Relaxed surfaces of Ge8Mg16Sn8AsN31 (P1)

Miller indices refer to the conventional cell with roughly a = 11.4 Å, b = 10.7 Å, c = 10.3 Å, alpha = 58.9°, beta = 56.4°, gamma = 90.0°. A slab's termination, or an adsorbate's site, needn't be the most stable one. Unless it was free, the lattice is the bulk crystal's, which may come from another functional.

A (100) slab (2 As, 16 Ge, 32 Mg, 62 N and 16 Sn atoms), relaxed in r2SCAN with the first 64 atoms held:
128
Lattice="10.383 0 0 -4.8352 9.1925 0 0 0 31.1517" pbc="T T F"
Mg 4.032 0.642 11.508
N 5.829 3.357 11.531
Mg 6.851 5.235 11.561
N -1.807 7.997 11.593
Mg 3.844 3.928 11.929
Mg -3.809 8.519 11.893
N 2.631 2.19 12.004
N 5.404 6.75 12.005
N 8.347 1.838 12.576
Mg -0.912 3.646 12.575
Mg 1.902 8.216 12.56
N 0.698 6.514 12.668
Ge 6.515 2.175 12.795
N 5.502 0.604 12.957
N -2.04 5.336 13.031
Ge -1.104 6.945 12.968
N 0.747 0.429 13.612
Ge 1.752 1.987 13.658
N 3.514 5.051 13.653
Ge 4.568 6.612 13.693
N 0.599 3.427 14.047
N 3.379 8.023 14.047
Sn 9.158 0.688 14.106
Sn 1.522 5.302 14.097
N -1.338 7.781 14.64
Sn 4.531 0.428 14.78
Sn 7.392 5.244 14.847
As 6.199 3.094 14.863
N 3.011 1.844 15.04
N 5.88 6.659 15.033
Mg -3.339 8.404 15.107
Mg 3.873 3.747 15.213
Mg 2.446 7.872 15.939
Mg -0.365 3.351 15.956
N 1.426 6.047 16.028
N 9.096 1.437 16.05
Mg -0.529 6.701 16.302
N 5.814 0.136 16.414
N -1.694 4.965 16.448
Mg 7.159 1.728 16.644
Mg 5.076 6.313 16.942
Mg 2.291 1.707 16.996
N -3.69 9.157 17.048
N 3.853 4.591 17.099
Ge 9.737 0.33 17.408
N 1.115 3.349 17.448
Ge 2.05 4.968 17.43
N 3.899 7.943 17.446
Ge 4.971 0.049 18.098
Ge 7.789 4.663 18.077
N -0.843 7.667 18.08
N 6.804 3.069 18.153
N 3.826 1.496 18.433
N 6.579 6.062 18.407
Sn -2.838 7.905 18.429
Sn 4.792 3.349 18.473
N 9.454 1.199 19.055
N 1.836 5.837 19.061
Sn 0.074 3.026 19.19
Sn 2.849 7.657 19.19
N 6.303 0.001 19.424
N -1.298 4.558 19.428
Mg -0.147 6.317 19.493
Mg 7.465 1.761 19.613
N -0.109 0.776 7.331
N 2.645 5.379 7.349
Mg 0.74 2.593 7.363
Mg 3.515 7.182 7.362
Mg 8.324 1.119 7.646
N -0.499 4.131 7.694
Mg 0.702 5.733 7.679
N 2.272 8.718 7.684
N 5.111 3.901 8.323
N -2.49 8.455 8.344
Mg 3.467 0.919 8.363
Mg 6.263 5.54 8.379
N 2.371 2.606 8.648
Ge 3.318 4.245 8.604
N 5.141 7.205 8.649
Ge -4.277 8.835 8.593
N 7.99 2.336 9.248
Ge -1.384 3.921 9.268
N 0.374 6.934 9.292
Ge 1.389 8.512 9.261
N 5.045 0.743 9.643
Sn 5.989 2.597 9.599
N -2.561 5.337 9.682
Sn -1.62 7.195 9.676
N 0.296 0.477 10.295
N 3.054 5.059 10.322
Sn 1.295 2.309 10.415
Sn 4.069 6.879 10.413
Mg 8.691 0.985 10.699
N -0.094 3.827 10.673
N 2.69 8.408 10.654
Mg 1.057 5.609 10.766
Mg 5.574 5.965 20.251
Mg 2.887 1.409 20.381
N 4.578 4.126 20.385
N -2.979 8.725 20.401
Mg 10.244 0.055 20.665
N 1.43 2.894 20.745
Mg 2.573 4.685 20.661
N 4.191 7.497 20.745
Mg -2.088 4.377 21.328
N -0.479 7.247 21.317
Mg 0.633 9.026 21.36
N 7.116 2.681 21.469
N 7.073 5.959 21.617
Ge -2.306 7.514 21.656
Ge 5.272 3.077 21.78
N 4.344 1.473 21.877
N -0.339 1.175 22.544
Ge 0.704 2.788 22.492
N 2.276 5.829 22.503
Ge 3.383 7.357 22.457
Sn 8.016 1.347 22.683
N -0.534 4.159 22.669
N 2.238 8.799 22.653
Sn 0.242 6.004 22.773
N 5.074 4.047 23.36
Sn 6.148 5.821 23.476
N 2.027 2.719 23.742
Mg 3.119 4.423 23.714
N 4.714 7.292 23.707
Sn 3.633 1.392 23.891
Mg -4.537 8.933 23.857
As -2.199 7.664 24.176

A (101) slab (2 As, 16 Ge, 32 Mg, 62 N and 16 Sn atoms), relaxed in r2SCAN with the first 64 atoms held:
128
Lattice="10.3847 0 0 -4.8477 9.199 0 0 0 31.0346" pbc="T T F"
Mg 0.93 2.593 11.56
Mg 3.697 7.246 11.627
N 4.84 8.996 11.71
N 2.072 4.374 11.771
Sn 8.294 1.323 11.857
Sn 0.682 5.922 11.889
N -1.084 3.148 12.025
N 1.682 7.745 12.029
Sn 3.614 1.037 12.623
Sn 6.369 5.609 12.605
N 4.562 2.897 12.685
N -3.061 7.465 12.657
Ge -4.202 8.89 13.015
N 1.621 1.286 13.053
Ge 3.382 4.306 13.099
N 4.384 5.885 13.062
N 7.243 1.006 13.595
N -0.401 5.644 13.607
Ge -1.325 4.037 13.669
Ge 1.445 8.581 13.695
N 7.247 4.395 14.039
Mg -1.555 7.271 14.124
N -0.355 9.022 14.057
Mg 6.073 2.633 14.166
N 2.521 4.108 14.739
N 5.347 8.683 14.677
Mg 8.905 1.092 14.816
Mg 1.392 2.356 14.811
Mg 4.106 6.972 14.806
N -0.59 2.978 15.03
N 2.055 7.376 14.998
Mg 1.023 5.552 15.104
Mg 6.859 5.331 15.931
Mg 4.119 0.69 15.979
N -2.388 7.087 16.034
N 5.181 2.543 16.068
Sn 3.822 4.063 16.322
Sn -3.78 8.601 16.326
N 2.091 1.22 16.449
N 4.858 5.864 16.443
Sn -0.874 3.647 16.995
N 0.087 5.53 17.036
Sn 1.836 8.009 16.966
As 7.952 0.915 17.057
N 7.53 4.078 17.428
Ge -1.109 6.944 17.387
N -0.1 8.509 17.427
Ge 6.422 2.564 17.456
Ge 1.901 2.09 18.099
N 2.846 3.685 18.072
Ge 4.629 6.67 18.124
N 5.662 8.234 18.117
N 0.12 2.566 18.493
Mg 1.579 5.224 18.54
N 2.792 6.931 18.465
Mg 9.592 0.714 18.855
N 5.654 2.257 19.14
N -1.898 6.763 19.08
Mg 4.552 0.437 19.167
Mg 7.302 5.05 19.212
N 2.526 0.959 19.464
N 5.309 5.584 19.493
Mg 4.27 3.757 19.578
Mg -3.26 8.263 19.58
N 6.454 1.722 7.281
N -1.198 6.335 7.253
Mg 5.293 0.098 7.392
Mg -2.263 4.619 7.397
As 1.89 5.016 7.367
Sn -2.41 7.865 7.734
N 3.342 0.451 7.765
Sn 5.254 3.248 7.813
N 6.157 5.028 7.788
Sn 0.419 2.54 7.89
Sn 3.143 7.433 8.236
N 8.89 0.106 8.39
Ge 0.181 6.322 8.545
Ge 7.8 1.583 8.603
N -1.516 3.127 8.582
N 1.144 7.915 8.675
N -3.574 7.544 9.347
Ge 3.05 1.316 9.397
N 4.074 2.893 9.411
Ge 5.855 5.934 9.398
N 1.253 1.715 9.667
N 4.09 6.344 9.786
Mg -4.799 9.149 9.77
Mg 2.957 4.562 9.866
N -0.608 6.001 10.246
N 6.951 1.481 10.307
Mg -1.771 4.219 10.371
Mg 0.941 8.918 10.458
N 3.768 0.21 10.732
N 6.601 4.822 10.706
Mg -2.051 7.535 10.829
Mg 5.586 2.97 10.879
Mg 2.46 7.917 20.323
Mg -0.3 3.392 20.391
N 8.444 0.507 20.522
N 0.83 5.147 20.459
Sn 7.064 2.057 20.67
Sn -0.547 6.673 20.663
N 0.473 8.492 20.747
N 8.082 3.873 20.764
Sn 2.367 1.751 21.401
N 3.291 3.616 21.43
Sn 5.134 6.356 21.424
N -4.307 8.219 21.434
N 0.377 2.011 21.826
Ge 2.129 5.041 21.848
N 3.145 6.617 21.827
Ge 9.759 0.427 21.914
N 5.999 1.745 22.439
N -1.629 6.348 22.422
Ge 5.044 0.111 22.465
Ge 7.808 4.707 22.474
N 3.25 0.471 22.699
Mg 4.876 3.416 22.702
N 6.014 5.063 22.715
Mg -2.729 8.022 22.718
Mg 0.049 3.228 23.44
N 1.25 4.83 23.424
Mg 2.801 7.833 23.426
N 8.877 0.224 23.48
Mg 7.623 1.772 23.733
N 8.483 3.582 23.735
Mg -0.007 6.359 23.719
N 0.848 8.17 23.723

A (001) slab (2 As, 16 Ge, 32 Mg, 62 N and 16 Sn atoms), relaxed in r2SCAN with the first 63 atoms held:
128
Lattice="10.7369 0 0 -0.0095 11.508 0 0 0 26.3908" pbc="T T F"
N 0.521 0.815 10.504
N 0.556 6.425 10.537
N 5.913 0.796 10.579
Mg 2.657 0.853 10.597
Mg 8.005 0.92 10.593
N 3.434 4.668 10.625
Ge 5.303 4.705 10.641
N 8.805 4.663 10.616
Ge 10.676 4.664 10.559
N 5.905 6.48 10.567
Mg 2.671 6.626 10.628
Mg 7.994 6.593 10.562
N 3.505 10.448 10.613
Ge 5.366 10.515 10.595
N 8.722 10.496 10.555
N 0.537 3.855 12.151
N 5.937 3.869 12.177
N 5.961 9.648 12.159
Mg 10.721 1.8 12.283
Mg 5.326 1.851 12.287
Sn 2.619 3.807 12.303
Sn 8.018 3.819 12.317
Mg 10.541 7.142 12.3
Mg 5.454 7.572 12.279
As 0.477 9.488 12.313
Sn 8.07 9.584 12.298
N 3.207 1.822 12.426
N 8.606 1.834 12.439
N 3.366 7.526 12.45
N 8.483 7.53 12.402
Sn 2.935 9.558 12.371
Mg 5.323 4.799 13.941
Ge 2.656 0.951 14.009
Ge 7.978 0.991 14.003
N 6.125 1.062 14.015
Mg 10.727 4.718 14.033
N 3.222 4.897 13.957
N 8.62 4.918 13.976
N 0.769 6.635 14.036
Ge 2.642 6.68 13.972
N 6.119 6.712 14.014
Ge 7.973 6.683 14.007
Mg 5.46 10.609 14.012
N 3.365 10.726 14.037
N 8.497 10.7 14.018
N 0.775 1.043 14.056
Mg 10.572 10.727 14.317
N 8.621 7.545 15.542
N 3.215 7.565 15.527
N 3.25 1.811 15.571
N 8.615 1.814 15.574
Mg 2.652 3.827 15.65
Sn 5.292 7.63 15.637
Sn 5.328 1.864 15.725
Sn 10.698 1.891 15.743
Mg 8.022 3.847 15.696
N 5.894 3.864 15.718
Sn 10.706 7.599 15.667
Mg 2.654 9.6 15.66
Mg 8.008 9.561 15.699
N 0.573 3.842 15.835
N 5.924 9.574 15.794
N 0.547 9.581 15.882
N 0.805 0.962 7.215
N 3.286 4.926 7.234
N 8.643 4.921 7.22
N 3.276 10.656 7.221
N 8.634 10.678 7.174
Mg 10.626 10.652 7.201
N 6.148 0.957 7.285
Mg 10.634 4.927 7.317
N 0.796 6.737 7.291
N 6.159 6.731 7.3
Mg 5.26 10.641 7.331
Mg 5.271 4.91 7.36
Ge 2.543 0.687 7.544
Ge 7.897 0.699 7.542
Ge 2.537 6.457 7.582
Ge 7.906 6.46 7.566
N 3.244 1.836 8.806
N 8.621 1.853 8.778
Sn 10.697 1.893 8.824
Mg 2.661 3.822 8.842
Mg 8.011 3.823 8.835
N 3.244 7.606 8.839
N 8.631 7.602 8.819
Mg 8.012 9.577 8.799
Sn 5.32 1.881 8.905
Sn 5.322 7.637 8.932
Sn 10.709 7.641 8.93
N 0.513 9.636 8.913
Mg 2.649 9.587 8.859
N 0.551 3.843 8.989
N 5.927 9.603 9.032
N 5.909 3.845 9.061
Ge 10.588 10.585 10.402
N 0.579 0.706 17.339
N 3.44 4.73 17.331
Ge 5.311 4.79 17.283
N 5.918 6.541 17.277
N 5.93 0.739 17.395
Mg 2.649 0.829 17.354
Mg 8.063 0.864 17.435
N 8.842 4.689 17.419
Ge 10.71 4.745 17.376
N 0.544 6.515 17.357
Mg 2.639 6.624 17.37
Mg 8.027 6.59 17.399
N 3.465 10.457 17.392
Ge 5.333 10.451 17.357
N 8.822 10.456 17.411
Ge 10.694 10.459 17.437
Sn 2.61 3.634 18.847
N 0.605 3.834 18.863
Sn 2.598 9.337 18.869
Sn 7.939 9.342 18.881
N 5.934 9.538 18.854
N 0.596 9.566 18.922
Mg 0.073 1.831 18.987
Sn 8.191 3.594 19.041
Mg 5.266 7.562 18.97
Mg 10.62 7.635 18.971
Mg 5.121 1.656 19.07
N 8.819 1.75 19.124
N 3.118 1.752 19.132
N 3.264 7.516 19.123
N 8.629 7.53 19.141
As 5.801 4.176 19.632

A (201) slab (2 As, 16 Ge, 32 Mg, 62 N and 16 Sn atoms), relaxed in r2SCAN with the first 47 atoms held:
128
Lattice="10.7369 0 0 0.0166 13.5624 0 0 0 25.7576" pbc="T T F"
N 3.248 3.385 11.728
N 8.587 3.367 11.75
N 3.374 10.228 11.675
N 8.506 10.209 11.7
Mg 10.581 10.507 11.673
Mg 10.688 3.351 11.848
Ge 10.601 6.599 11.82
Mg 5.469 10.203 11.792
Ge 10.668 0.051 11.944
Mg 5.355 3.443 11.929
N 8.732 6.745 11.908
Ge 5.376 6.786 11.888
N 3.433 0.026 11.986
N 8.799 0.035 11.982
N 3.515 6.804 11.956
Ge 5.32 13.532 11.986
N 0.565 1.588 12.779
N 5.902 1.562 12.793
Sn 2.646 1.728 12.83
Sn 7.984 1.714 12.841
N 0.522 5.129 12.781
Mg 2.65 5.107 12.798
Mg 8.017 5.06 12.818
N 5.938 5.246 12.803
N 5.971 8.35 12.754
Sn 8.08 8.49 12.818
Sn 2.945 8.563 12.844
Mg 2.663 11.852 12.799
Mg 8.017 11.89 12.839
N 5.933 11.986 12.826
N 0.557 12.073 12.818
As 0.487 8.505 12.914
Mg 5.349 1.696 14.848
Mg 10.691 1.699 14.797
N 8.571 1.838 14.826
N 3.234 1.851 14.814
N 3.243 4.986 14.831
N 8.615 4.983 14.835
Sn 10.693 5.137 14.781
Sn 5.326 5.156 14.754
Mg 5.464 8.473 14.83
N 3.224 11.72 14.834
Sn 5.302 11.83 14.769
Sn 10.715 11.861 14.801
N 3.375 8.643 14.876
N 8.493 8.596 14.873
N 8.63 11.735 14.855
As 8.87 0.614 7.702
Sn 10.662 5.062 8.919
Sn 10.68 12.039 8.946
N 8.926 1.729 9.083
N 2.962 1.764 9.137
N 3.2 8.573 9.112
N 8.703 8.598 9.095
Mg 0.562 1.655 9.156
N 8.625 4.901 9.191
Mg 5.174 8.471 9.203
N 3.273 11.774 9.165
Sn 5.242 11.841 9.235
Mg 4.973 1.674 9.338
N 3.331 4.972 9.258
Sn 5.304 5.02 9.283
Mg 10.688 8.527 9.255
N 8.665 11.814 9.271
Ge 8.07 10.085 9.825
N 6.173 10.159 9.788
N 0.779 10.33 9.786
N 6.174 3.267 9.871
Ge 8.072 3.345 9.938
Ge 2.633 3.366 9.942
N 0.761 3.492 9.934
Mg 8.094 6.834 9.887
Ge 2.675 10.109 9.86
Mg 2.636 6.838 9.968
N 0.527 6.709 10.064
N 5.988 6.765 10.075
Mg 2.666 13.521 10.06
N 5.898 0.004 10.154
N 0.62 13.512 10.236
Mg 7.986 13.486 10.165
Mg 10.543 8.488 15.315
N 0.767 3.43 15.563
N 6.13 3.435 15.626
Mg 2.605 0.07 15.746
Ge 2.62 3.401 15.675
Ge 8.02 3.399 15.725
Mg 7.989 6.721 15.75
Mg 2.671 6.792 15.707
N 0.78 10.217 15.743
Ge 2.638 10.171 15.683
N 6.123 10.218 15.68
Ge 7.971 10.213 15.677
Mg 8.037 0.069 15.831
N 0.541 13.551 15.799
N 0.563 6.731 15.937
N 5.91 6.771 15.867
N 5.889 13.534 15.862
N 3.221 3.334 17.453
N 8.666 3.37 17.454
Mg 0.056 3.514 17.524
Mg 5.256 3.663 17.505
N 3.265 10.18 17.507
N 8.626 10.184 17.487
Ge 5.162 13.171 17.536
Ge 10.734 13.451 17.624
N 8.841 0.042 17.708
N 3.4 0.063 17.694
Ge 5.384 6.699 17.723
N 8.855 6.742 17.734
N 3.483 6.778 17.717
Mg 5.351 10.181 17.675
Ge 0.023 6.634 17.785
Mg 10.725 10.288 17.753
N 0.443 1.604 18.277
Sn 2.538 8.443 18.299
Sn 7.947 8.433 18.298
Mg 7.939 5.006 18.418
Mg 2.596 5.053 18.412
N 0.553 8.367 18.354
N 5.971 8.363 18.371
Mg 2.544 11.915 18.4
Mg 7.938 11.965 18.367
N 5.96 5.206 18.509
N 0.596 12.014 18.512
N 5.929 11.963 18.526
N 0.626 5.159 18.554
Sn 2.525 1.759 18.802
Sn 8.915 1.778 18.929
